Relaxed point defects in GeSi2O6 (P42/mnm)

Each is one defect in a periodic cell, named by the atoms that it adds and removes. Nearby atoms may have rearranged, and its site needn't be the most stable one. Unless it was free, the lattice is the bulk crystal's, which may come from another functional.

O in place of one Ge atom (Ge11O73Si24, charge -3, atomic moments summing to 0.9 μB), loosely relaxed in r2SCAN+rVV10:
108
Lattice="-4.2495 8.499 0 -4.2495 -4.2495 -8.2053 -4.2495 -4.2495 8.2053" pbc="T T T"
Si -6.425 2.175 -6.836
O -5.149 -3.355 -6.603
O -7.579 3.329 -6.638
O -5.55 -1.256 -5.529
Si -8.49 -0.005 -5.466
O -7.187 1.209 -5.508
O -9.772 2.955 -5.53
Si -8.405 4.156 -5.508
O -7.206 5.522 -5.534
O -5.017 -3.484 -4.113
Ge -6.351 -2.151 -4.105
O -7.7 -0.808 -4.1
O -3.462 -0.793 -4.118
O -9.272 0.781 -4.105
O -5.045 0.763 -4.11
Ge -6.359 2.106 -4.108
O -7.686 3.436 -4.067
O -7.216 -2.974 -2.679
O -9.731 -1.296 -2.693
O -5.519 -1.285 -2.679
Si -8.49 -0.02 -2.737
Si -4.242 0.004 -2.746
O -7.203 1.256 -2.674
O -3.06 1.32 -2.716
O -5.506 2.944 -2.677
O -9.772 2.972 -2.67
Si -8.493 4.243 -2.736
O -7.223 5.521 -2.672
O -5.095 5.059 -1.454
O -7.665 -5.084 -1.443
O -9.345 -3.381 -1.432
O -5.097 -3.404 -1.445
Si -6.365 -2.136 -1.373
O -7.63 -0.857 -1.426
O -3.406 -0.84 -1.449
O -9.309 0.841 -1.447
O -5.107 0.83 -1.425
Si -6.37 2.118 -1.371
O -7.637 3.388 -1.443
O -3.396 3.385 -1.425
Si -10.642 2.102 -1.346
Si -6.343 6.382 -1.349
O -9.85 -5.585 0.004
Ge -8.522 -4.248 -0.012
O -7.151 -2.921 -0.005
O -9.821 -1.345 0.001
O -5.566 -1.349 -0.005
Ge -8.519 -0.013 -0.003
Ge -4.223 -0.006 -0.006
O -7.163 1.332 -0.001
O -2.919 1.341 0.004
O -11.318 1.382 -0.006
O -5.581 2.908 -0.002
O -9.782 2.952 -0.006
Ge -8.492 4.242 -0.001
Ge -4.239 4.271 -0.017
O -7.205 5.535 -0.007
O -2.905 5.573 0.001
O -5.634 7.068 -0.007
O -0.527 0.53 0.312
Si -10.629 2.098 1.33
Si -6.342 6.373 1.332
O -7.66 -5.09 1.425
O -9.348 -3.4 1.423
O -5.096 -3.404 1.434
Si -6.363 -2.136 1.365
O -7.627 -0.853 1.415
O -3.405 -0.842 1.436
O -9.315 0.832 1.442
O -5.098 0.842 1.419
Si -6.374 2.124 1.368
Si -2.172 2.17 1.366
O -7.639 3.392 1.442
O -3.416 3.398 1.424
O -5.089 5.067 1.437
Si -8.501 -4.245 2.716
O -7.225 -2.97 2.662
O -9.708 -1.323 2.696
O -5.525 -1.274 2.662
Si -8.483 -0.023 2.733
Si -4.255 0.001 2.731
O -7.207 1.266 2.669
O -3 1.298 2.677
O -9.775 2.955 2.655
O -5.515 2.962 2.671
Si -8.495 4.244 2.743
O -7.208 5.528 2.659
O -5.03 -3.471 4.058
Ge -6.344 -2.156 4.102
Ge -2.127 -2.127 4.101
O -7.69 -0.798 4.086
O -3.465 -0.778 4.098
O -9.277 0.765 4.097
O -5.032 0.807 4.085
Ge -10.613 2.115 4.096
Ge -6.387 2.138 4.109
O -7.708 3.459 4.093
O -5.573 -1.195 5.49
Si -8.468 -0.022 5.465
Si -4.276 0.013 5.472
O -7.199 1.234 5.511
O -9.781 2.936 5.518
O -7.19 5.535 5.522
Si -8.485 4.233 5.594
O -5.19 -3.318 6.496
O -7.617 3.368 6.694
Si -6.321 -2.178 6.807
Si -6.458 2.209 6.837

O in place of one Ge atom (Ge11O73Si24, charge +1, atomic moments summing to 0.9 μB), loosely relaxed in r2SCAN+rVV10:
108
Lattice="-4.2495 8.499 0 -4.2495 -4.2495 -8.2053 -4.2495 -4.2495 8.2053" pbc="T T T"
Si -6.378 2.116 -6.848
O -5.134 -3.366 -6.707
O -7.624 3.364 -6.709
O -5.54 -5.537 -5.528
Si -4.243 -4.241 -5.516
O -5.533 -1.282 -5.537
O -7.214 1.252 -5.529
O -7.218 5.528 -5.546
Ge -6.371 -6.37 -4.07
O -5.044 -3.47 -4.11
Ge -6.371 -2.14 -4.101
O -7.713 -0.799 -4.097
O -3.464 -0.789 -4.111
O -9.286 0.788 -4.098
O -5.046 0.79 -4.111
Ge -6.388 2.13 -4.104
O -7.721 3.455 -4.11
O -5.526 -5.526 -2.653
Si -4.262 -4.263 -2.747
Si -8.498 -4.247 -2.732
O -7.218 -2.981 -2.665
O -2.985 -2.984 -2.711
O -9.784 -1.275 -2.667
O -5.524 -1.278 -2.675
Si -8.494 0.002 -2.731
Si -4.256 0.002 -2.741
O -7.226 1.28 -2.668
O -2.999 1.285 -2.68
O -5.527 2.973 -2.675
Si -2.164 -2.16 -1.462
O -7.653 -5.098 -1.425
O -9.351 -3.406 -1.433
O -5.072 -3.385 -1.429
Si -6.372 -2.126 -1.368
O -7.651 -0.851 -1.432
O -3.388 -0.854 -1.432
O -9.342 0.849 -1.424
O -5.098 0.841 -1.432
Si -6.374 2.124 -1.369
Si -2.138 2.123 -1.36
O -7.633 3.425 -1.43
O -3.415 3.402 -1.432
O -5.106 5.114 -1.432
Si -6.383 -6.383 -1.341
O -9.861 -5.573 -0.001
O -5.557 -5.555 -0.001
Ge -8.51 -4.256 -0.001
O -7.162 -2.918 -0.001
O -2.845 -2.844 -0.001
O -9.826 -1.355 -0.001
O -5.582 -1.336 -0.001
O -1.276 -1.276 -0.001
O -0.336 -0.337 -0.002
Ge -8.502 -0.013 -0.001
Ge -4.257 -0.004 -0.001
O -7.164 1.336 -0.001
O -2.921 1.325 -0.001
O -11.383 1.357 -0.001
O -5.584 2.914 -0.001
Ge -4.258 4.247 -0.001
Ge -8.49 4.256 -0.001
O -2.928 5.582 -0.001
Si -6.383 -6.383 1.339
O -7.653 -5.098 1.423
O -9.351 -3.406 1.431
O -5.072 -3.385 1.427
Si -6.372 -2.126 1.366
O -7.651 -0.851 1.431
O -3.388 -0.854 1.43
O -9.342 0.85 1.422
O -5.098 0.841 1.43
Si -6.374 2.124 1.367
Si -2.139 2.123 1.359
O -7.633 3.425 1.427
O -3.415 3.401 1.43
O -5.106 5.113 1.431
Si -2.163 -2.16 1.459
O -5.526 -5.526 2.651
Si -4.262 -4.263 2.745
Si -8.498 -4.247 2.73
O -7.218 -2.981 2.663
O -2.985 -2.984 2.709
O -9.783 -1.276 2.666
O -5.524 -1.278 2.673
Si -8.494 0.002 2.729
Si -4.256 0.002 2.739
O -7.227 1.28 2.666
O -2.999 1.285 2.678
O -5.527 2.973 2.673
Si -4.249 4.244 2.74
Ge -6.371 -6.371 4.068
O -5.044 -3.47 4.107
Ge -6.371 -2.14 4.099
O -7.713 -0.799 4.095
O -3.465 -0.789 4.109
O -9.286 0.788 4.095
O -5.047 0.79 4.109
Ge -6.388 2.13 4.102
O -7.721 3.455 4.108
O -5.54 -5.537 5.526
Si -4.243 -4.241 5.514
O -5.533 -1.283 5.536
Si -8.499 -0.006 5.463
O -7.214 1.253 5.526
O -7.218 5.528 5.543
O -5.133 -3.367 6.707
O -7.625 3.364 6.708
Si -6.379 2.117 6.846

Si in place of one O atom (Ge12O71Si25, charge +2), loosely relaxed in r2SCAN+rVV10:
108
Lattice="-4.2495 8.499 0 -4.2495 -4.2495 -8.2053 -4.2495 -4.2495 8.2053" pbc="T T T"
Si -6.435 -2.024 -6.759
Si -6.35 2.058 -6.781
O -7.529 3.439 -6.743
O -5.242 -3.32 -6.527
O -5.559 -1.198 -5.5
Si -8.511 0.01 -5.458
Si -4.24 0.002 -5.457
O -7.222 1.271 -5.521
O -9.736 2.962 -5.548
O -7.2 5.537 -5.54
Si -4.24 -4.234 -5.438
O -5.027 -3.449 -4.075
Ge -6.371 -2.12 -4.079
O -7.699 -0.774 -4.098
O -3.446 -0.782 -4.098
O -9.287 0.794 -4.095
O -5.041 0.791 -4.103
Ge -10.606 2.14 -4.117
Ge -6.363 2.126 -4.088
O -7.689 3.47 -4.099
O -7.216 -2.989 -2.658
O -2.966 -2.965 -2.678
O -9.732 -1.31 -2.687
O -5.522 -1.274 -2.658
Si -8.476 -0.013 -2.747
Si -4.253 0.019 -2.738
O -7.206 1.279 -2.661
O -3.053 1.355 -2.715
O -9.749 2.986 -2.69
O -5.515 2.986 -2.671
Si -8.479 4.262 -2.73
O -7.652 -5.157 -1.416
O -9.32 -3.397 -1.411
O -5.089 -3.413 -1.427
Si -6.355 -2.147 -1.368
Si -2.149 -2.142 -1.384
O -7.644 -0.866 -1.423
O -3.389 -0.829 -1.441
O -9.31 0.846 -1.429
O -5.08 0.863 -1.415
Si -6.349 2.149 -1.373
Si -10.548 2.158 -1.417
O -7.645 3.402 -1.432
O -3.416 3.435 -1.415
O -5.099 5.119 -1.435
O -9.827 -5.604 -0.002
Ge -8.468 -4.273 -0.002
O -7.148 -2.936 -0.002
O -2.928 -2.924 -0.002
O -1.403 -1.358 -0.002
O -5.58 -1.348 -0.002
O -9.939 -1.175 -0.002
Ge -8.369 0.037 -0.002
Ge -4.267 -0.02 -0.001
Si -11.389 0.073 -0.004
Ge -0.779 0.334 -0.002
O -2.799 1.267 -0.002
O -7.126 1.365 -0.002
O -9.853 2.885 -0.002
O -5.571 2.941 -0.002
Ge -8.481 4.251 -0.003
Ge -4.273 4.299 -0.003
O -2.877 5.599 -0.002
O -7.651 -5.157 1.411
O -9.32 -3.398 1.406
O -5.089 -3.413 1.422
Si -6.354 -2.147 1.364
Si -2.149 -2.143 1.38
O -7.645 -0.865 1.419
O -3.388 -0.829 1.437
O -9.311 0.846 1.424
O -5.081 0.863 1.412
Si -6.349 2.149 1.369
Si -10.547 2.16 1.412
O -7.645 3.402 1.428
O -3.417 3.435 1.411
O -5.098 5.118 1.431
O -7.216 -2.989 2.654
O -2.966 -2.966 2.673
O -9.731 -1.31 2.684
O -5.522 -1.274 2.654
Si -8.476 -0.014 2.742
Si -4.253 0.019 2.734
O -7.206 1.28 2.657
O -3.054 1.356 2.712
O -9.749 2.985 2.686
O -5.515 2.986 2.667
Si -8.479 4.263 2.726
O -5.027 -3.449 4.07
Ge -6.371 -2.12 4.075
O -7.7 -0.774 4.095
O -3.446 -0.782 4.094
O -9.286 0.794 4.091
O -5.042 0.791 4.099
Ge -10.606 2.139 4.113
Ge -6.363 2.127 4.084
O -7.689 3.47 4.095
Si -4.241 -4.233 5.434
O -5.56 -1.197 5.496
Si -8.511 0.011 5.456
Si -4.24 0.002 5.453
O -7.223 1.272 5.518
O -9.737 2.963 5.544
O -7.2 5.536 5.534
O -5.24 -3.319 6.524
O -7.53 3.439 6.738
Si -6.434 -2.023 6.755
Si -6.348 2.057 6.778

Si in place of one O atom (Ge12O71Si25, charge +4), loosely relaxed in r2SCAN+rVV10:
108
Lattice="-4.2495 8.499 0 -4.2495 -4.2495 -8.2053 -4.2495 -4.2495 8.2053" pbc="T T T"
O -7.608 3.404 -6.745
O -4.866 -3.33 -6.61
O -5.614 -5.578 -5.537
O -5.541 -1.301 -5.524
O -7.222 1.285 -5.529
Si -8.587 3.88 -5.466
Si -4.069 -2.185 -5.435
O -4.913 -3.346 -4.24
O -3.559 -0.866 -4.223
Ge -6.554 -2.107 -4.063
O -7.747 -0.758 -4.117
O -9.309 0.815 -4.099
O -5.023 0.814 -4.082
Ge -6.363 2.12 -4.086
O -7.7 3.462 -4.115
O -5.526 -5.479 -2.723
O -7.211 -3.028 -2.662
O -9.771 -1.279 -2.672
O -5.547 -1.3 -2.715
Si -8.521 0.015 -2.725
Si -4.279 -0.012 -2.701
O -2.949 1.22 -2.695
O -7.22 1.275 -2.677
O -5.518 2.97 -2.672
Si -8.448 4.259 -2.702
O -7.196 5.526 -2.705
O -5.067 -3.387 -1.453
O -5.081 5.115 -1.451
O -7.649 -5.123 -1.412
O -9.343 -3.418 -1.43
Si -6.369 -2.151 -1.365
Si -2.1 -2.099 -1.391
O -7.646 -0.875 -1.446
O -3.411 -0.866 -1.45
O -5.098 0.833 -1.427
O -9.336 0.864 -1.421
Si -10.596 2.143 -1.392
Si -6.369 2.119 -1.364
Si -2.12 2.089 -1.369
O -7.633 3.405 -1.437
O -3.39 3.372 -1.411
O -9.836 -5.617 0.049
O -5.543 -5.535 -0.045
Ge -8.52 -4.266 -0.031
O -7.147 -2.976 0.022
O -5.585 -1.355 -0.02
O -9.829 -1.339 0.004
O -1.32 -1.282 0.025
Ge -12.674 0.001 -0.02
Ge -8.467 -0.034 -0.017
Ge -4.263 -0.023 -0.001
O -7.167 1.326 0.001
O -2.893 1.293 0.014
O -11.352 1.352 0.045
O -5.576 2.909 -0.004
Ge -8.445 4.283 -0.01
Ge -4.278 4.274 -0.019
O -7.139 5.603 -0.036
O -2.903 5.577 0.01
Si -6.323 -2.123 1.349
Si -2.169 -2.146 1.334
Si -10.371 2.144 1.282
Si -2.306 2.196 1.333
O -9.324 -3.41 1.423
O -5.075 -3.404 1.418
Si -10.603 -2.139 1.362
O -7.63 -0.876 1.417
O -3.41 -0.862 1.422
O -5.084 0.842 1.424
Si -6.366 2.118 1.365
O -7.636 3.402 1.413
O -3.434 3.44 1.439
O -5.113 5.122 1.418
O -9.348 0.808 1.46
O -7.709 -5.23 1.559
O -9.725 2.969 2.646
O -7.157 -2.957 2.667
O -9.741 -1.317 2.676
O -5.515 -1.283 2.667
Si -8.423 -0.05 2.735
Si -4.277 -0.028 2.726
O -7.208 1.262 2.668
O -2.957 1.266 2.655
O -5.53 2.975 2.67
Si -8.452 4.262 2.726
Si -4.313 4.281 2.732
O -7.23 5.512 2.659
Si -8.457 -3.953 2.754
O -5.015 -3.462 4.097
Ge -2.195 -2.174 4.126
Ge -6.311 -2.118 4.124
O -7.67 -0.83 4.11
O -3.468 -0.806 4.098
O -9.242 0.724 4.079
O -5.022 0.785 4.101
Ge -10.478 2.03 4.074
Ge -6.367 2.117 4.102
O -7.697 3.456 4.102
O -5.533 -5.516 5.494
Si -8.458 -0.036 5.484
Si -4.266 -0.029 5.469
O -7.208 1.258 5.53
Si -8.489 4.236 5.465
O -5.512 -1.296 5.561
O -7.221 5.518 5.564
O -5.074 -3.409 6.801
Si -6.365 2.113 6.829
O -7.642 3.388 6.773

Si in place of one O atom (Ge12O71Si25, charge +6), loosely relaxed in r2SCAN+rVV10:
108
Lattice="-4.2495 8.499 0 -4.2495 -4.2495 -8.2053 -4.2495 -4.2495 8.2053" pbc="T T T"
O -7.559 3.735 -7.033
Si -6.277 1.876 -6.779
O -5.086 -3.261 -6.75
O -7.281 1.31 -5.554
O -9.69 3.015 -5.611
O -2.928 -2.885 -5.514
O -5.547 -1.238 -5.516
Si -4.222 -4.125 -5.45
Si -4.254 -0.015 -5.409
Ge -6.329 -6.319 -4.184
O -7.665 3.521 -4.15
O -5.017 -3.42 -4.104
Ge -6.383 -2.122 -4.105
O -7.735 -0.799 -4.133
O -3.436 -0.771 -4.071
O -9.328 0.774 -4.101
O -5.073 0.795 -4.088
Ge -6.424 2.113 -4.09
Si -8.506 -0.072 -2.81
O -9.675 2.994 -2.752
Si -8.442 4.297 -2.759
O -7.223 -2.996 -2.679
O -2.971 -2.941 -2.667
O -5.525 -1.296 -2.665
Si -4.262 0.017 -2.713
O -2.987 1.306 -2.663
O -5.562 2.966 -2.685
Si -4.309 4.236 -2.725
O -9.814 -1.308 -2.632
O -7.332 1.287 -2.643
Si -6.319 -6.154 -1.551
O -7.648 -5.13 -1.452
O -7.666 -0.865 -1.49
O -9.298 -3.466 -1.44
O -5.105 -3.455 -1.421
Si -6.328 -2.189 -1.389
Si -2.168 -2.138 -1.379
O -3.397 -0.831 -1.418
O -5.133 0.853 -1.424
Si -6.358 2.156 -1.387
Si -2.196 2.222 -1.389
O -7.664 3.408 -1.427
O -3.436 3.445 -1.424
O -5.139 5.1 -1.432
O -9.609 0.755 -1.207
O -5.8 -5.695 -0.003
O -9.857 -5.528 -0.002
Ge -8.451 -4.295 -0.002
O -7.175 -2.929 -0.002
O -2.94 -2.898 -0.002
O -9.731 -1.43 -0.002
O -5.633 -1.327 -0.002
Si -10.621 -0.062 -0.005
Ge -8.092 -0.038 -0.001
Ge -4.266 0.015 -0.002
Ge -0.512 0.053 -0.001
O -2.885 1.341 -0.002
O -7.175 1.425 -0.002
O -5.595 2.925 -0.002
Ge -8.434 4.286 -0.002
Ge -4.316 4.266 -0.002
O -2.896 5.606 -0.001
O -5.618 7.074 -0.002
O -9.611 0.756 1.2
O -7.648 -5.131 1.447
O -9.297 -3.466 1.436
O -5.105 -3.455 1.417
Si -6.327 -2.189 1.385
Si -2.168 -2.138 1.374
O -3.397 -0.831 1.414
O -5.133 0.852 1.42
Si -6.358 2.156 1.383
Si -2.196 2.222 1.385
O -7.664 3.407 1.423
O -3.437 3.445 1.42
O -5.139 5.1 1.428
Si -6.318 -6.156 1.546
O -7.666 -0.866 1.487
O -9.816 -1.307 2.626
O -7.332 1.286 2.638
O -7.222 -2.997 2.675
O -2.971 -2.94 2.663
O -5.525 -1.297 2.661
Si -4.262 0.017 2.709
O -2.989 1.307 2.66
O -9.675 2.992 2.747
O -5.562 2.966 2.681
Si -4.31 4.236 2.721
Si -8.504 -0.073 2.807
Si -8.442 4.296 2.755
O -5.016 -3.421 4.101
Ge -6.382 -2.124 4.102
O -7.734 -0.801 4.129
O -3.435 -0.771 4.067
O -9.327 0.773 4.096
O -5.074 0.794 4.084
Ge -6.424 2.113 4.086
O -7.664 3.52 4.146
Ge -6.328 -6.32 4.18
Si -4.219 -4.128 5.447
Si -4.254 -0.015 5.405
O -2.927 -2.885 5.511
O -5.547 -1.239 5.512
O -7.281 1.309 5.549
O -9.69 3.015 5.606
O -5.082 -3.261 6.748
Si -6.279 1.878 6.775
O -7.556 3.727 7.022

Si in place of one O atom (Ge12O71Si25, charge -2), loosely relaxed in r2SCAN+rVV10:
108
Lattice="-4.2495 8.499 0 -4.2495 -4.2495 -8.2053 -4.2495 -4.2495 8.2053" pbc="T T T"
O -7.648 3.313 -6.677
O -5.197 -3.394 -6.638
O -5.537 -5.538 -5.558
Si -4.256 -4.208 -5.461
O -5.539 -1.243 -5.542
O -7.203 1.238 -5.532
O -7.213 5.521 -5.401
O -5.063 -3.464 -4.077
Ge -6.359 -2.084 -4.124
Ge -2.136 -2.104 -4.054
O -7.708 -0.761 -4.116
O -9.296 0.782 -4.131
O -5.069 0.797 -4.089
Ge -6.396 2.132 -4.11
O -7.705 3.473 -4.109
O -3.463 -0.752 -4.046
Si -8.49 -4.189 -2.775
O -9.662 2.92 -2.765
Si -4.246 -4.246 -2.742
O -2.991 -2.971 -2.65
O -7.27 -2.84 -2.734
O -9.75 -1.305 -2.688
O -5.527 -1.254 -2.668
Si -8.498 -0.007 -2.749
Si -4.268 0.017 -2.724
O -7.238 1.288 -2.68
O -3.045 1.324 -2.693
O -5.543 2.973 -2.683
Si -4.265 4.252 -2.741
O -7.434 -4.9 -1.742
Si -6.319 -6.318 -1.51
O -5.117 -3.4 -1.463
O -9.338 0.829 -1.465
O -3.463 3.396 -1.454
O -9.32 -3.427 -1.418
Si -10.574 -2.187 -1.387
Si -6.404 -2.13 -1.381
Si -2.159 -2.134 -1.38
O -7.649 -0.829 -1.421
O -3.416 -0.844 -1.43
O -5.132 0.849 -1.428
Si -6.395 2.138 -1.377
Si -2.176 2.1 -1.382
O -7.634 3.428 -1.443
O -5.116 5.103 -1.428
Si -7.735 -6.772 -0.007
Ge -8.371 -4.482 -0.006
Ge -4.271 -4.235 -0.006
O -7.164 -2.926 -0.006
O -2.948 -2.905 -0.006
O -1.374 -1.374 -0.006
O -9.858 -1.331 -0.006
O -5.592 -1.349 -0.006
Ge -8.524 0.015 -0.006
Ge -4.286 -0.015 -0.005
O -2.973 1.276 -0.005
O -7.189 1.359 -0.006
O -9.752 2.943 -0.007
O -5.602 2.918 -0.006
O -1.599 2.95 -0.006
Ge -4.253 4.24 -0.006
O -2.923 5.581 -0.006
Ge -4.196 8.218 -0.005
O -9.32 -3.427 1.407
Si -10.574 -2.187 1.376
Si -6.404 -2.129 1.37
Si -2.159 -2.134 1.369
O -7.649 -0.828 1.409
O -3.416 -0.845 1.419
O -5.132 0.85 1.417
Si -6.395 2.138 1.365
Si -2.176 2.099 1.371
O -7.635 3.427 1.431
O -3.464 3.396 1.442
O -5.116 5.103 1.416
Si -6.321 -6.32 1.5
O -5.118 -3.4 1.451
O -9.338 0.829 1.454
O -7.435 -4.9 1.73
O -2.991 -2.972 2.639
Si -4.246 -4.246 2.73
O -7.27 -2.839 2.722
O -9.75 -1.305 2.676
O -5.527 -1.255 2.657
Si -8.498 -0.006 2.738
Si -4.268 0.017 2.713
O -7.238 1.288 2.668
O -3.045 1.324 2.681
O -5.544 2.973 2.671
Si -4.265 4.252 2.73
Si -8.489 -4.189 2.763
O -9.663 2.92 2.753
Ge -2.136 -2.104 4.044
O -3.464 -0.753 4.034
O -5.063 -3.464 4.065
Ge -6.359 -2.085 4.113
O -7.708 -0.761 4.104
O -9.296 0.782 4.119
O -5.069 0.797 4.078
Ge -6.396 2.132 4.099
O -7.706 3.473 4.097
O -7.212 5.521 5.39
O -5.537 -5.537 5.547
Si -4.256 -4.207 5.451
O -5.54 -1.242 5.53
O -7.203 1.238 5.52
O -5.197 -3.393 6.626
O -7.649 3.312 6.666

Si in place of one O atom (Ge12O71Si25, charge -4), loosely relaxed in r2SCAN+rVV10:
108
Lattice="-4.2495 8.499 0 -4.2495 -4.2495 -8.2053 -4.2495 -4.2495 8.2053" pbc="T T T"
O -5.343 -3.563 -7.002
Si -6.373 2.127 -6.813
O -7.668 3.385 -6.795
O -5.121 -1.43 -6.025
Si -3.643 -2.362 -5.812
O -9.795 2.903 -5.564
O -7.31 1.339 -5.513
Si -4.385 -4.356 -5.402
Ge -2.172 -2.158 -4.12
Ge -6.268 -2.006 -4.071
O -7.851 -0.699 -4.075
O -9.385 0.823 -4.115
O -5.163 0.811 -4.058
Ge -6.415 2.15 -4.091
O -7.681 3.471 -4.076
O -5.23 -3.757 -3.965
O -3.541 -0.607 -3.969
Si -8.446 -4.175 -2.719
O -9.794 -1.269 -2.658
Si -8.55 0.034 -2.734
Si -4.318 0.021 -2.652
O -3.034 1.343 -2.69
O -9.695 2.823 -2.653
O -5.546 2.984 -2.664
Si -8.533 4.214 -2.694
Si -4.269 4.265 -2.733
O -3.044 -2.984 -2.578
O -7.259 -2.898 -2.602
O -7.272 1.315 -2.649
O -5.452 -1.235 -2.387
O -7.548 -5.138 -1.68
O -9.377 -3.407 -1.489
O -3.445 3.433 -1.465
Si -6.427 -6.405 -1.427
O -5.154 -3.47 -1.387
Si -10.587 -2.181 -1.369
Si -2.152 -2.126 -1.385
O -7.654 -0.81 -1.431
O -3.334 -0.778 -1.393
O -9.369 0.812 -1.41
O -5.136 0.898 -1.402
Si -6.39 2.141 -1.36
Si -2.191 2.103 -1.418
O -7.646 3.401 -1.396
O -5.119 5.089 -1.427
Si -6.392 -2.123 -1.327
O -11.445 1.3 -0.177
O -3.096 1.361 -0.068
O -1.539 2.84 -0.115
Ge -8.419 -4.45 0.044
Ge -4.262 -4.233 0.012
O -2.953 -2.901 -0.003
O -7.136 -2.789 0.049
O -9.837 -1.35 0.006
Ge -8.477 -0.05 -0.014
Ge -4.271 -0.011 0.011
O -7.183 1.358 0.006
O -9.814 2.893 -0.019
O -5.564 2.91 0.003
Ge -4.231 4.25 0.003
O -2.909 5.574 0.006
O -5.56 7.082 -0.029
O -5.538 -1.314 0.054
Si -2.143 -2.138 1.335
Si -2.194 2.06 1.267
Si -6.354 -2.086 1.385
O -3.397 -0.869 1.411
O -7.612 -0.807 1.45
O -9.276 0.789 1.409
O -5.162 0.828 1.426
Si -10.314 2.126 1.386
Si -6.367 2.128 1.364
O -7.559 3.46 1.385
O -5.132 5.071 1.418
O -5.104 -3.407 1.456
O -3.377 3.443 1.466
O -9.399 -3.295 1.604
O -7.296 -4.92 1.984
O -3.037 1.268 2.528
O -3.001 -2.96 2.656
O -7.252 -2.779 2.736
O -5.475 -1.255 2.682
O -9.803 -1.208 2.702
Si -4.214 0.049 2.709
O -7.226 1.301 2.681
O -9.43 2.888 2.662
O -5.529 2.967 2.662
Si -8.446 4.25 2.736
Si -8.466 -4.041 2.806
Si -8.472 -0.007 2.76
Si -4.284 4.273 2.757
O -5.057 -3.491 4.085
Ge -6.321 -2.079 4.122
Ge -2.178 -2.102 4.109
O -7.683 -0.755 4.12
O -3.446 -0.748 4.062
O -9.278 0.762 4.113
O -5.03 0.806 4.088
Ge -6.356 2.128 4.111
O -7.643 3.492 4.115
O -5.52 -1.276 5.526
O -7.244 1.288 5.518
O -9.782 2.925 5.503
Si -8.518 4.21 5.455
O -7.251 5.472 5.479
O -5.161 -3.465 6.713
O -7.672 3.35 6.749
Ge -8.489 4.235 8.162

Si in place of one O atom (Ge12O71Si25, charge +3, atomic moments summing to 0.7 μB), loosely relaxed in r2SCAN+rVV10:
108
Lattice="-4.2495 8.499 0 -4.2495 -4.2495 -8.2053 -4.2495 -4.2495 8.2053" pbc="T T T"
Si -6.429 -2 -6.761
Si -6.352 2.031 -6.777
O -7.563 3.443 -6.785
O -5.166 -3.292 -6.574
O -9.736 2.976 -5.559
O -5.554 -1.195 -5.499
O -7.232 1.268 -5.52
O -7.191 5.538 -5.536
Si -8.476 4.267 -5.433
Ge -6.353 -6.354 -4.127
O -5.021 -3.443 -4.084
Ge -6.369 -2.116 -4.079
O -7.712 -0.784 -4.097
O -3.443 -0.78 -4.094
O -9.293 0.794 -4.096
O -5.034 0.799 -4.096
Ge -6.37 2.119 -4.085
O -7.687 3.47 -4.103
Si -4.271 4.253 -2.753
O -7.213 -2.987 -2.661
O -2.968 -2.964 -2.678
O -9.76 -1.305 -2.679
O -5.52 -1.273 -2.655
Si -8.491 -0.017 -2.747
Si -4.246 0.02 -2.733
O -7.221 1.277 -2.654
O -3.013 1.34 -2.699
O -9.743 2.992 -2.703
O -5.524 2.984 -2.671
Si -8.477 4.268 -2.733
O -7.652 -5.151 -1.422
O -9.318 -3.398 -1.414
O -5.093 -3.418 -1.424
Si -2.152 -2.153 -1.388
Si -6.356 -2.146 -1.37
O -7.657 -0.864 -1.426
O -3.381 -0.831 -1.433
O -9.35 0.839 -1.408
O -5.071 0.867 -1.414
Si -6.351 2.149 -1.374
Si -10.557 2.19 -1.449
O -7.654 3.4 -1.428
O -3.423 3.431 -1.415
O -5.102 5.116 -1.437
O -9.83 -5.585 -0.002
O -5.643 -5.638 -0.002
Ge -8.463 -4.264 -0.002
O -7.151 -2.933 -0.002
O -2.924 -2.921 -0.002
O -5.589 -1.345 -0.002
O -9.934 -1.188 -0.002
Si -11.284 0.026 -0.002
Ge -8.349 0.041 -0.002
Ge -4.276 -0.027 -0.002
Ge -0.851 0.307 -0.002
O -2.763 1.25 -0.002
O -7.125 1.367 -0.002
O -5.576 2.941 -0.002
Ge -8.483 4.252 -0.002
Ge -4.284 4.294 -0.002
O -2.878 5.588 -0.002
O -5.625 7.122 -0.002
O -7.652 -5.151 1.418
O -9.318 -3.398 1.41
O -5.093 -3.418 1.419
Si -2.152 -2.153 1.384
Si -6.356 -2.146 1.366
O -7.657 -0.864 1.422
O -3.381 -0.831 1.429
O -9.351 0.839 1.403
O -5.071 0.867 1.41
Si -6.351 2.149 1.37
Si -10.557 2.19 1.445
O -7.654 3.4 1.424
O -3.423 3.431 1.411
O -5.102 5.116 1.432
O -7.213 -2.987 2.657
O -2.968 -2.965 2.674
O -9.76 -1.305 2.675
O -5.52 -1.273 2.651
Si -8.491 -0.018 2.742
Si -4.246 0.02 2.729
O -7.221 1.277 2.65
O -3.013 1.34 2.695
O -9.743 2.992 2.699
O -5.524 2.984 2.667
Si -8.477 4.268 2.729
Si -4.271 4.253 2.748
Si -8.486 -4.24 2.756
Ge -6.354 -6.354 4.123
O -5.021 -3.443 4.08
Ge -6.369 -2.115 4.075
O -7.712 -0.784 4.093
O -3.443 -0.78 4.09
O -9.293 0.794 4.091
O -5.035 0.799 4.091
Ge -6.37 2.119 4.08
O -7.687 3.47 4.098
Si -4.237 0.009 5.445
Si -8.476 4.267 5.429
O -5.554 -1.195 5.496
O -7.232 1.268 5.516
O -7.191 5.538 5.531
O -9.736 2.977 5.555
O -5.165 -3.292 6.57
Si -6.429 -2 6.757
Si -6.352 2.031 6.773
O -7.563 3.444 6.781
